Relaxed structures: CaSc on amorphous Al2O3

The learned potential PET-MAD made the oxide and the electrode by melting and quenching. DFT then relaxed the atoms toward forces of 0.1 eV/Å.

A periodic stack of oxide and electrode (Al58Ca18O87Sc17), relaxed in r2SCAN:
180
Lattice="10.5 0 0 0 10.5 0 0 0 25.9169" pbc="T T T"
Al 2.672 6.072 0.101
O 6.063 3.458 0.292
Al 0.292 0.669 0.422
O 3.4 4.301 0.535
O 3.893 1.462 0.627
Al 5.674 1.782 0.59
O 8.735 4.981 0.567
O 6.01 5.921 0.643
O 1.608 9.954 0.656
Al 3.422 10.213 0.674
Al 0.993 8.028 0.836
O 9.704 7.775 0.914
Al 2.724 2.76 0.965
O 1.068 6.081 0.968
Al 7.086 4.632 1.171
O 3.788 6.975 1.338
Al 5.528 7.611 1.263
Al 9.899 5.898 1.571
O 4.723 9.51 1.644
O 10.242 1.221 2.022
O 6.024 1.505 2.3
O 7.581 9.754 2.361
O 1.617 8.076 2.545
O 2.172 2.723 2.661
Al 8.961 0.257 2.849
O 7.241 4.076 2.829
O 10.438 4.354 2.759
Al 5.893 10.238 2.784
O 8.731 6.504 2.894
Al 3.012 7.001 2.926
O 6.238 7.664 2.932
Al 0.381 2.607 2.964
Al 8.03 8.188 3.242
O 2.477 5.416 3.446
O 9.654 9.232 3.506
Al 6.658 2.543 3.66
O 8.215 1.557 3.757
Al 2.995 3.792 3.9
Al 0.636 8.436 3.918
Al 8.042 5.246 3.952
Al 0.636 5.162 4.251
O 3.817 7.739 4.308
O 4.572 3.109 4.385
O 5.647 10.361 4.469
O 0.154 1.929 4.603
O 0.482 6.875 4.755
Al 5.793 7.477 4.808
O 6.597 5.756 4.881
O 9.396 4.849 5.031
O 7.597 8.232 4.982
O 1.65 3.968 5.199
O 1.44 9.348 5.184
O 7.266 3.089 5.337
Al 8.901 1.997 5.38
Al 3.099 8.456 5.807
O 9.018 0.287 6.012
Al 1.121 2.432 6.084
Al 4.528 2.643 6.142
Al 6.546 4.554 6.166
Al 0.186 10.098 6.234
Al 5.392 10.219 6.167
Al 8.179 9.198 6.32
O 2.873 2.195 6.539
Al 0.479 7.174 6.551
O 3.667 9.916 6.643
O 5.47 1.368 6.821
O 9.906 2.893 6.792
Al 9.349 4.588 6.793
O 2.198 7.331 6.824
O 9.867 8.572 6.761
O 5.021 4.166 6.923
O 1.007 0.815 7.148
O 6.744 9.591 7.265
O 7.739 4.842 7.408
O 10.456 5.772 7.438
Ca 3.115 5.379 7.538
Al 2.842 0.713 7.732
Ca 5.692 8.104 8.747
Ca 6.483 0.924 8.815
Ca 10.305 1.835 9.071
Ca 6.391 4.5 9.207
Ca 9.855 6.027 9.626
Ca 3.457 2.242 10.758
Ca 2.162 9.379 10.794
Sc 8.697 9.379 11.021
Ca 3.235 5.85 11.179
Sc 7.957 2.469 11.746
Sc 0.424 3.751 12.111
Ca 7.005 6.49 12.281
Sc 6.023 0.028 12.582
Sc 10.419 0.82 12.62
Sc 0.001 7.068 12.701
Sc 5.596 3.066 13.821
Sc 3.057 1.128 13.966
Sc 8.489 8.948 14.112
Sc 8.829 4.403 14.348
Ca 4.113 7.972 14.268
Ca 2.519 4.791 14.525
Sc 1.165 9.389 14.482
Sc 7.957 1.487 14.752
Sc 0.469 2.229 15.153
Sc 5.443 0.08 15.741
Sc 10.459 6.623 15.697
Ca 6.801 7.065 16.823
Ca 9.618 9.844 17.048
Sc 2.397 0.424 17.194
Ca 4.371 3.308 17.311
Sc 0.765 4.324 17.555
Ca 8.141 3.95 17.758
Ca 2.823 6.851 18.209
Al 10.103 7.046 18.374
O 2.82 9.286 18.387
Al 4.621 9.389 18.439
O 0.829 0.39 18.543
Ca 6.815 0.902 18.601
O 6.884 5.658 18.831
O 10.095 3.01 18.941
O 4.216 4.955 19.144
O 8.758 10.482 19.158
Al 10.016 1.245 19.313
O 1.557 4.864 19.373
Al 1.347 9.277 19.476
O 6.136 2.904 19.571
Al 5.782 4.635 19.919
O 9.27 6.912 20.008
Al 9.125 8.846 20.048
Al 7.569 6.604 20.196
O 1.944 7.704 20.181
Al 0.511 3.714 20.312
Al 3.052 4.467 20.379
O 4.743 9.358 20.379
O 7.352 8.361 20.524
O 2.079 2.986 20.805
O 6.785 0.672 21.036
O 1.777 10.335 21.021
O 9.86 1.442 21.085
Al 5.621 2.177 21.234
O 6.736 5.467 21.306
O 4.575 3.738 21.442
Al 6.256 9.462 21.353
O 10.068 4.37 21.529
Al 3.443 9.875 21.452
O 9.81 9.284 21.648
O 4.12 1.091 21.82
O 2.969 5.61 21.809
Al 2.087 7.132 21.78
Al 8.221 1.451 21.865
Al 0.342 0.247 22.211
Al 2.74 2.139 22.164
O 7.098 2.81 22.208
O 3.045 8.47 22.571
O 0.526 6.846 22.709
Al 7.021 4.493 22.769
Al 10.15 5.293 22.923
O 1.262 1.585 23.045
O 5.943 9.339 23.026
Al 3.947 4.752 23.067
Al 10.119 8.36 23.125
O 8.795 0.686 23.291
O 2.949 3.311 23.538
O 8.491 4.939 23.645
O 0.854 9.565 23.649
O 5.608 4.565 23.8
Al 1.369 2.878 24.241
O 8.859 7.965 24.17
Al 2.448 8.905 24.177
O 0.313 4.291 24.317
O 3.691 5.79 24.57
Al 5.739 9.576 24.693
Al 8.248 0.953 24.899
Al 9.177 4.063 25.047
O 3.913 9.653 24.967
O 6.471 0.692 25.303
O 1.987 7.678 25.32
O 8.876 2.444 25.456
Al 4.979 4.824 25.506
Al 8.515 8.55 25.734
O 1.326 2.152 25.875
O 6.635 8.489 25.879
O 9.236 10.29 25.871

A periodic stack of oxide and electrode (Al58Ca18O87Sc17), relaxed in r2SCAN:
180
Lattice="10.5 0 0 0 10.5 0 0 0 26.4352" pbc="T T T"
O 4.748 2.539 0.035
O 4.029 5.442 0.002
O 6.928 4.196 0.052
O 5.898 10.423 0.216
Al 5.962 8.723 0.282
Al 5.257 4.215 0.383
O 0.454 1.772 0.454
Al 0.703 3.547 0.583
O 7.649 8.298 0.753
Al 2.492 5.412 0.912
O 4.477 8.006 0.929
Al 5.884 1.416 0.997
O 0.534 9.707 1.121
Al 8.036 3.658 1.252
O 2.311 3.732 1.484
O 9.763 4.051 1.46
O 7.528 1.935 1.668
Al 0.38 7.988 1.748
O 1.815 6.795 1.781
Al 0.844 0.746 1.907
O 4.952 4.234 2.175
O 4.857 1.562 2.425
O 9.401 7.031 2.441
Al 3.579 2.898 2.475
O 2.408 1.185 2.554
O 7.758 4.727 2.637
O 6.184 7.009 2.646
Al 7.806 7.927 2.609
Al 4.522 7.705 2.659
Al 8.241 0.949 3.005
Al 6.141 5.255 3.027
Al 9.509 5.259 2.979
O 10.044 0.98 3.076
O 7.658 9.75 3.135
Al 3.828 0.345 3.18
O 0.788 5.057 3.441
O 4.278 9.196 3.543
Al 1.782 6.578 3.629
O 3.627 6.521 3.699
O 0.964 8.187 3.678
O 3.209 3.333 4.207
O 7.853 7.67 4.574
O 8.221 1.605 4.689
Al 1.613 4.02 4.665
O 4.123 0.762 4.842
O 9.059 5.148 4.831
O 6.194 5.342 4.764
Al 10.137 1.097 4.898
Al 7.674 9.388 4.951
O 0.292 2.867 5.109
Al 0.402 8.998 5.173
O 9.354 9.882 5.292
Al 7.712 6.156 5.39
O 1.166 0.158 5.453
Al 4.049 2.351 5.533
O 2.025 5.688 5.45
Al 4.479 9.57 5.5
Al 3.731 6.288 5.56
O 6.209 9.632 5.836
O 5.751 2.818 5.966
Al 9.674 3.948 5.987
O 3.843 7.948 6.028
Al 7.378 1.849 6.332
Al 5.943 4.537 6.337
O 0.284 7.781 6.399
O 2.765 2.365 6.708
O 4.425 5.228 6.78
Al 2.065 0.689 7.022
O 8.514 3.112 6.965
O 7.225 5.619 7.033
O 3.675 10.233 7.063
O 0.165 4.788 7.175
Al 1.035 6.374 7.191
Sc 3.04 8.479 7.945
Ca 9.885 8.758 8.332
Ca 5.734 10.431 8.264
Ca 2.157 3.683 8.419
Ca 8.839 4.955 8.695
Ca 5.475 6.259 8.835
Ca 9.163 1.547 8.877
Sc 1.922 0.061 10.078
Sc 1.477 7.163 10.343
Sc 4.301 8.54 10.897
Ca 6.607 3.012 11.277
Sc 8.845 7 11.39
Ca 3.303 4.726 11.949
Sc 7.207 9.712 11.859
Ca 10.453 2.706 12.068
Sc 10.43 9.546 12.078
Sc 5.953 6.613 12.732
Ca 3.889 0.906 12.871
Sc 2.732 8.211 13.461
Sc 8.234 4.892 13.78
Sc 0.559 6.204 13.797
Sc 8.713 8.194 14.145
Sc 7.903 0.889 14.336
Sc 5.673 9.049 14.634
Sc 5.715 3.431 14.738
Sc 3.858 5.884 15.073
Ca 1.889 3.223 15.258
Ca 0.792 10.147 15.534
Ca 6.934 6.35 16.51
Ca 8.858 3.132 16.651
Ca 4.703 0.949 16.9
Sc 3.761 8.104 16.971
Ca 0.364 6.595 17.426
Ca 7.703 9.587 17.994
Ca 3.938 4.61 18.166
O 8.749 3.098 18.821
O 5.297 0.229 19.135
O 3.824 8.073 19.08
O 1.112 7.976 19.305
O 2.088 5.385 19.488
Al 2.55 7.048 19.773
Al 4.164 9.61 19.888
O 2.555 10.493 19.916
O 10.277 0.272 20.014
O 7.917 0.754 20.004
Al 9.556 1.999 19.955
O 6.122 3.019 20.013
Al 8.841 6.83 19.992
Al 1.041 9.542 20.012
O 0.737 2.683 20.109
Al 7.77 3.849 20.053
Al 6.26 1.24 20.188
O 8.303 8.541 20.174
O 3.188 2.948 20.25
Al 2.08 1.566 20.542
Al 1.706 4.099 20.574
O 7.58 5.553 20.555
O 4.789 5.268 20.743
Al 8.827 10.01 20.881
Al 4.673 3.556 20.964
O 8.76 2.958 21.326
O 4.574 9.188 21.537
O 9.826 6.721 21.625
O 2.568 7.194 21.579
Al 6.225 5.593 21.707
O 5.654 1.171 21.829
O 0.798 9.188 21.769
Al 0.882 7.468 22.134
O 1.663 1.274 22.25
O 1.738 4.135 22.394
O 6.682 4.077 22.634
O 5.87 7.092 22.553
Al 4.044 7.648 22.557
O 9.165 10.451 22.562
O 4.355 3.407 22.696
Al 0.461 0.048 22.952
Al 8.307 3.39 22.989
Al 5.031 10.278 22.953
Al 5.801 2.411 23.198
Al 9.409 6.239 23.339
Al 1.297 2.627 23.412
Al 3.199 4.482 23.488
O 6.692 9.677 23.55
O 9.303 4.574 23.711
O 7.512 1.964 23.791
O 3.733 6.16 23.827
O 0.566 6.814 23.763
Al 6.746 7.919 23.826
O 3.852 9.023 23.809
Al 8.076 0.279 23.95
O 4.781 1.188 24.089
O 0.127 1.534 24.178
O 8.399 7.482 24.295
O 0.931 9.65 24.434
O 2.6 3.086 24.587
Al 2.579 9.368 25.005
Al 3.642 1.75 25.296
O 5.758 7.675 25.252
Al 0.979 6.758 25.448
O 9.01 10.152 25.38
Al 4.138 6.966 25.515
O 2.486 7.686 25.632
Al 0.266 0.405 25.661
O 2.653 0.418 25.8
Al 8.856 8.4 25.873
O 1.205 5.114 26.124
O 10.283 7.56 26.425

A periodic stack of oxide and electrode (Al58Ca18O87Sc17), relaxed in r2SCAN:
180
Lattice="10.5 0 0 0 10.5 0 0 0 26.5706" pbc="T T T"
Al 1.631 8.328 0.009
O 1.876 1.376 0.125
O 4.641 2.822 0.333
Al 3.739 1.3 0.368
O 5.701 7.558 0.373
Al 9.599 9.838 0.404
Al 2.068 5.549 0.567
O 5.088 0.015 0.653
Al 4.473 8.86 0.683
Al 9.275 5.451 0.782
Al 6.238 3.236 0.921
O 8.723 3.723 0.945
Al 6.795 0.124 1.015
O 9.925 0.911 1.078
O 7.201 1.8 1.186
O 2.459 7.144 1.219
O 0.411 5.283 1.345
O 8.174 6.588 1.472
O 1.396 9.431 1.496
Al 6.435 6.414 1.599
Al 1.274 0.786 1.732
O 5.726 4.788 1.802
O 9.478 8.782 1.774
Al 8.985 2.172 1.963
O 2.583 4.511 2.095
O 3.063 1.307 2.226
O 4.126 8.895 2.442
O 6.898 9.611 2.496
O 0.217 2.645 2.716
Al 8.108 8.161 2.713
Al 0.95 4.247 2.762
Al 4.175 4.761 2.76
Al 2.906 7.664 2.8
Al 0.261 9.031 3.035
O 6.634 7.152 3.203
O 4.063 6.422 3.401
O 0.661 0.21 3.474
O 8.287 1.853 3.528
Al 5.354 9.707 3.458
Al 3.68 1.948 3.75
O 1.476 7.842 3.796
O 5.252 0.926 3.934
O 4.424 3.602 4.038
O 9.244 8.36 4.085
Al 0.472 1.721 4.327
Al 5.416 6.987 4.444
O 0.711 4.628 4.458
Al 6.967 1.461 4.561
O 2.156 2.414 4.649
O 5.254 8.681 4.906
Al 1.456 7.168 5.467
O 6.552 2.85 5.554
O 5.637 5.752 5.617
O 7.455 0.132 5.681
Al 2.284 4.034 5.713
Al 5.24 4.006 5.807
Al 9.129 7.993 5.778
O 10.097 1.629 5.861
O 2.546 5.846 5.891
Al 10.245 4.867 5.959
O 10.314 6.668 5.989
O 8.709 4.452 6.469
O 7.59 7.559 6.519
O 1.841 8.495 6.519
O 3.76 3.379 6.589
Sc 6.227 9.279 6.668
Al 8.883 0.574 6.766
O 9.702 9.385 6.761
O 0.937 3.827 6.93
Al 7.55 3.32 6.985
O 1.882 0.803 7.109
Al 6.405 6.3 7.321
Al 0.535 2.016 7.47
Sc 3.606 1.561 7.643
O 6.228 4.396 7.57
Al 1.031 9.7 7.577
O 7.952 1.799 7.742
Ca 3.26 7.278 7.692
Ca 9.012 8.084 8.823
Ca 1.122 4.434 9.37
Ca 4.891 4.449 9.424
Ca 6.716 0.985 9.454
Sc 5.525 8.221 9.78
Ca 10.25 0.824 10.275
Ca 8.133 4.923 10.858
Ca 1.798 8.454 11.024
Ca 3.425 1.779 11.408
Sc 7.752 8.735 11.875
Sc 5.577 6.417 12.447
Sc 2.632 5.619 12.781
Ca 0.078 3.18 12.982
Sc 9.999 6.793 13.147
Sc 4.592 9.202 13.051
Ca 7.048 1.371 13.332
Sc 10.054 9.805 14.188
Sc 4.542 3.66 14.267
Sc 7.64 5.051 14.413
Sc 7.298 8.053 14.705
Sc 2.319 1.214 14.828
Sc 2.083 8.048 14.824
Sc 4.602 6.462 15.346
Sc 1.665 4.63 15.596
Sc 9.905 6.692 16.153
Ca 9.343 2.517 16.285
Ca 4.946 10.197 16.425
Ca 3.993 3.419 17.793
Ca 7.076 5.752 17.916
O 9.066 7.053 17.964
Ca 8.28 9.297 18.111
Ca 2.845 7.475 18.359
Ca 1.135 0.328 18.488
Al 0.837 3.962 18.556
Al 10.05 6.999 19.392
O 0.78 8.297 19.452
O 0.44 2.392 19.632
O 2.466 3.869 19.561
O 0.51 5.504 19.647
O 9.027 0.316 20.094
Al 5.117 4.947 20.244
O 2.42 0.733 20.326
O 6.787 5.947 20.291
O 8.788 7.848 20.446
Al 9.42 2.052 20.502
O 8.488 3.518 20.504
Al 2.165 2.451 20.674
Al 1.879 5.209 20.84
Al 3.869 10.313 20.827
O 3.046 8.611 20.893
O 3.659 5.846 20.985
Al 1.304 8.398 21.133
Al 9.054 9.471 21.227
Al 7.525 4.642 21.346
Al 7.274 7.301 21.452
O 5.918 3.977 21.671
O 1.377 6.739 21.806
O 3.616 2.549 21.871
O 1.405 3.717 21.866
Al 3.844 7.366 21.937
O 5.571 7.757 21.939
O 0.134 9.367 22.026
O 7.601 9.1 22.212
O 9.719 1.965 22.279
O 7.95 5.968 22.537
Al 5.856 9.487 22.52
Al 5.308 2.585 22.609
O 4.222 10.173 22.665
O 6.713 1.511 23.026
Al 0.05 3.283 23.236
Al 2.83 3.53 23.205
Al 8.425 1.475 23.427
O 10.265 5.008 23.49
O 2.557 5.258 23.585
Al 1.03 6.264 23.56
O 3.347 7.79 23.623
O 10.25 7.519 23.777
Al 0.089 9.297 23.922
O 4.452 3.334 24.022
Al 8.959 6.288 24.028
O 9.001 10.338 24.012
O 1.51 2.628 24.105
O 1.661 10.165 24.059
Al 3.454 9.639 24.253
O 5.931 9.098 24.402
O 9.053 2.735 24.514
O 5.128 6.003 24.731
Al 7.718 9.302 24.7
Al 3.333 6.328 24.785
O 7.8 7.52 24.788
Al 1.97 1.177 24.961
O 3.683 0.774 25.12
Al 6.073 7.382 25.119
Al 4.839 4.17 25.499
O 1.618 6.697 25.516
O 8.969 5.38 25.621
Al 8.342 3.739 25.715
O 0.146 9.089 25.796
O 6.612 3.937 25.883
O 3.288 8.81 25.966
O 3.404 5.038 26.131
O 7.878 9.896 26.386
